Relaxed crystal structures

Pd20Te7 (R-3), relaxed in r2SCAN:
{"group": "R-3", "cell": {"a": 11.962, "c": 11.25}, "sites": [["Pd", "6c", 0, 0, 0.3787], ["Pd", "18f", -0.0037, 0.2263, 0.4543], ["Pd", "18f", 0.0342, 0.1719, 0.1803], ["Pd", "18f", 0.0543, 0.263, 0.9333], ["Te", "3a", 0, 0, 0], ["Te", "18f", 0.0335, 0.2315, 0.6858]]}

Pd5AlTe2 (I4/mmm), relaxed in r2SCAN:
{"group": "I4/mmm", "cell": {"a": 3.963, "c": 19.426}, "sites": [["Al", "2a", 0, 0, 0], ["Pd", "2b", 0, 0, 0.5], ["Pd", "8g", 0, 0.5, 0.0978], ["Te", "4e", 0, 0, 0.1903]]}

Pd5AlTe2 (I4/mmm), relaxed in r2SCAN:
{"group": "I4/mmm", "cell": {"a": 3.992, "c": 20.117}, "sites": [["Al", "2a", 0, 0, 0], ["Pd", "2b", 0, 0, 0.5], ["Pd", "8g", 0, 0.5, 0.0914], ["Te", "4e", 0, 0, 0.3226]]}

PdZrTe (P4/nmm), relaxed in PBEsol:
{"group": "P4/nmm", "origin": 2, "cell": {"a": 3.879, "c": 8.264}, "sites": [["Pd", "2a", 0.75, 0.25, 0], ["Zr", "2c", 0.25, 0.25, 0.239], ["Te", "2c", 0.25, 0.25, 0.6228]]}

TaPd5Te2 (I4/mmm), relaxed in r2SCAN:
{"group": "I4/mmm", "cell": {"a": 4.023, "c": 19.539}, "sites": [["Ta", "2a", 0, 0, 0], ["Pd", "2b", 0, 0, 0.5], ["Pd", "8g", 0, 0.5, 0.0949], ["Te", "4e", 0, 0, 0.3132]]}

Pd3IrTe4 (P-3m1), relaxed in r2SCAN:
{"group": "P-3m1", "cell": {"a": 4.148, "c": 11.541}, "sites": [["Ir", "1a", 0, 0, 0], ["Pd", "2c", 0, 0, 0.2516], ["Pd", "1b", 0, 0, 0.5], ["Te", "2d", "1/3", "2/3", 0.1113], ["Te", "2d", "1/3", "2/3", 0.6232]]}

Pd3Te (I4/mmm), relaxed in r2SCAN:
{"group": "I4/mmm", "cell": {"a": 3.994, "c": 19.729}, "sites": [["Pd", "2a", 0, 0, 0], ["Pd", "2b", 0, 0, 0.5], ["Pd", "8g", 0, 0.5, 0.0988], ["Te", "4e", 0, 0, 0.3162]]}

MgPd5Te (P4/mmm), relaxed in PBEsol:
{"group": "P4/mmm", "cell": {"a": 3.991, "c": 7.286}, "sites": [["Mg", "1a", 0, 0, 0], ["Pd", "1c", 0.5, 0.5, 0], ["Pd", "4i", 0, 0.5, 0.263], ["Te", "1d", 0.5, 0.5, 0.5]]}

Pd5AlTe (P4/mmm), relaxed in r2SCAN:
{"group": "P4/mmm", "cell": {"a": 4.011, "c": 7.267}, "sites": [["Al", "1a", 0, 0, 0], ["Pd", "1c", 0.5, 0.5, 0], ["Pd", "4i", 0, 0.5, 0.2509], ["Te", "1d", 0.5, 0.5, 0.5]]}

TaPd5Te (P4/mmm), relaxed in PBEsol:
{"group": "P4/mmm", "cell": {"a": 3.915, "c": 7.846}, "sites": [["Ta", "1a", 0, 0, 0], ["Pd", "1c", 0.5, 0.5, 0], ["Pd", "4i", 0, 0.5, 0.2436], ["Te", "1d", 0.5, 0.5, 0.5]]}

TiPd5Te (P4/mmm), relaxed in r2SCAN:
{"group": "P4/mmm", "cell": {"a": 3.981, "c": 7.563}, "sites": [["Ti", "1a", 0, 0, 0], ["Pd", "1c", 0.5, 0.5, 0], ["Pd", "4i", 0, 0.5, 0.2472], ["Te", "1d", 0.5, 0.5, 0.5]]}

Ti5Pd25Te8 (I4/m), relaxed in PBEsol:
{"group": "I4/m", "cell": {"a": 8.723, "c": 19.379}, "sites": [["Ti", "2b", 0, 0, 0.5], ["Ti", "8h", 0.2955, 0.099, 0], ["Pd", "2a", 0, 0, 0], ["Pd", "8h", 0.203, 0.4039, 0], ["Pd", "16i", 0.0986, 0.1971, 0.0956], ["Pd", "16i", 0.4001, 0.2994, 0.0984], ["Pd", "8g", 0, 0.5, 0.0973], ["Te", "16i", 0.1946, 0.3912, 0.1888]]}

Ti5Pd25Te8 (I4/m), relaxed in r2SCAN:
{"group": "I4/m", "cell": {"a": 8.805, "c": 20.141}, "sites": [["Ti", "2b", 0, 0, 0.5], ["Ti", "8h", 0.2945, 0.0991, 0], ["Pd", "2a", 0, 0, 0], ["Pd", "8h", 0.203, 0.4048, 0], ["Pd", "16i", 0.0985, 0.1973, 0.0919], ["Pd", "16i", 0.3997, 0.2993, 0.0948], ["Pd", "8g", 0, 0.5, 0.0942], ["Te", "16i", 0.1954, 0.3916, 0.1819]]}

V5Pd25Te8 (I4/m), relaxed in PBEsol:
{"group": "I4/m", "cell": {"a": 8.667, "c": 19.034}, "sites": [["V", "2b", 0, 0, 0.5], ["V", "8h", 0.2958, 0.0987, 0], ["Pd", "2a", 0, 0, 0], ["Pd", "8h", 0.2046, 0.4058, 0], ["Pd", "16i", 0.0982, 0.1975, 0.0957], ["Pd", "16i", 0.3998, 0.299, 0.0991], ["Pd", "8g", 0, 0.5, 0.0969], ["Te", "16i", 0.1934, 0.3891, 0.1925]]}

Hf5Pd25Te8 (I4/m), relaxed in r2SCAN:
{"group": "I4/m", "cell": {"a": 8.933, "c": 20.219}, "sites": [["Hf", "2b", 0, 0, 0.5], ["Hf", "8h", 0.2954, 0.099, 0], ["Pd", "2a", 0, 0, 0], ["Pd", "8h", 0.2014, 0.4038, 0], ["Pd", "16i", 0.0981, 0.1967, 0.0951], ["Pd", "16i", 0.3998, 0.2994, 0.097], ["Pd", "8g", 0, 0.5, 0.0969], ["Te", "16i", 0.1965, 0.3928, 0.1827]]}

Hf7Pd35Te12 (C2/m), relaxed in r2SCAN:
{"group": "C2/m", "cell": {"a": 12.677, "b": 20.175, "c": 8.959, "beta": 98.11}, "sites": [["Hf", "2b", 0, 0.5, 0], ["Hf", "4i", 0.0704, 0, 0.7187], ["Hf", "4i", 0.2101, 0, 0.1408], ["Hf", "4i", 0.6432, 0, 0.428], ["Pd", "2a", 0, 0, 0], ["Pd", "4i", 0.1437, 0, 0.4328], ["Pd", "4i", 0.2877, 0, 0.8553], ["Pd", "4i", 0.4285, 0, 0.2857], ["Pd", "8j", 0.0699, 0.095, 0.2107], ["Pd", "8j", 0.213, 0.097, 0.6423], ["Pd", "8j", 0.356, 0.096, 0.0717], ["Pd", "4h", 0, 0.4038, 0.5], ["Pd", "8j", 0.1401, 0.0952, 0.9297], ["Pd", "8j", 0.2848, 0.0963, 0.3566], ["Pd", "8j", 0.4279, 0.0966, 0.7862], ["Pd", "4h", 0, 0.0966, 0.5], ["Te", "8j", 0.1401, 0.1831, 0.4196], ["Te", "8j", 0.2804, 0.1826, 0.8594], ["Te", "8j", 0.4288, 0.1826, 0.2859]]}

HfPd5Te2 (I4/mmm), relaxed in r2SCAN:
{"group": "I4/mmm", "cell": {"a": 4.039, "c": 19.924}, "sites": [["Hf", "2a", 0, 0, 0], ["Pd", "2b", 0, 0, 0.5], ["Pd", "8g", 0, 0.5, 0.0964], ["Te", "4e", 0, 0, 0.3157]]}

Hf7Pd35Te12 (I4/mmm), relaxed in r2SCAN:
{"group": "I4/mmm", "cell": {"a": 4.044, "c": 129.689}, "sites": [["Hf", "2a", 0, 0, 0], ["Hf", "4e", 0, 0, 0.0585], ["Hf", "4e", 0, 0, 0.3653], ["Hf", "4e", 0, 0, 0.2115], ["Pd", "2b", 0, 0, 0.5], ["Pd", "4e", 0, 0, 0.4417], ["Pd", "4e", 0, 0, 0.1347], ["Pd", "4e", 0, 0, 0.2885], ["Pd", "8g", 0, 0.5, 0.0148], ["Pd", "8g", 0, 0.5, 0.0435], ["Pd", "8g", 0, 0.5, 0.0731], ["Pd", "8g", 0, 0.5, 0.12], ["Pd", "8g", 0, 0.5, 0.1495], ["Pd", "8g", 0, 0.5, 0.1967], ["Pd", "8g", 0, 0.5, 0.2263], ["Te", "4e", 0, 0, 0.4708], ["Te", "4e", 0, 0, 0.4133], ["Te", "4e", 0, 0, 0.1064], ["Te", "4e", 0, 0, 0.163], ["Te", "4e", 0, 0, 0.3168], ["Te", "4e", 0, 0, 0.2602]]}

Hf7Pd35Te12 (Cmmm), relaxed in r2SCAN:
{"group": "Cmmm", "cell": {"a": 4.035, "b": 131.415, "c": 4.033}, "sites": [["Hf", "2a", 0, 0, 0], ["Hf", "4j", 0, 0.424, 0.5], ["Hf", "4i", 0, 0.152, 0], ["Hf", "4j", 0, 0.2718, 0.5], ["Pd", "2c", 0.5, 0, 0.5], ["Pd", "4i", 0, 0.076, 0], ["Pd", "4j", 0, 0.348, 0.5], ["Pd", "4i", 0, 0.2281, 0], ["Pd", "4j", 0, 0.0146, 0.5], ["Pd", "4i", 0, 0.4854, 0], ["Pd", "4j", 0, 0.0613, 0.5], ["Pd", "4i", 0, 0.4387, 0], ["Pd", "4j", 0, 0.0906, 0.5], ["Pd", "4i", 0, 0.4094, 0], ["Pd", "4j", 0, 0.1373, 0.5], ["Pd", "4i", 0, 0.3627, 0], ["Pd", "4j", 0, 0.1666, 0.5], ["Pd", "4i", 0, 0.3334, 0], ["Pd", "4j", 0, 0.2133, 0.5], ["Pd", "4i", 0, 0.2867, 0], ["Pd", "4j", 0, 0.2423, 0.5], ["Pd", "4i", 0, 0.2575, 0], ["Te", "4j", 0, 0.472, 0.5], ["Te", "4i", 0, 0.048, 0], ["Te", "4i", 0, 0.104, 0], ["Te", "4j", 0, 0.376, 0.5], ["Te", "4j", 0, 0.32, 0.5], ["Te", "4i", 0, 0.2001, 0]]}
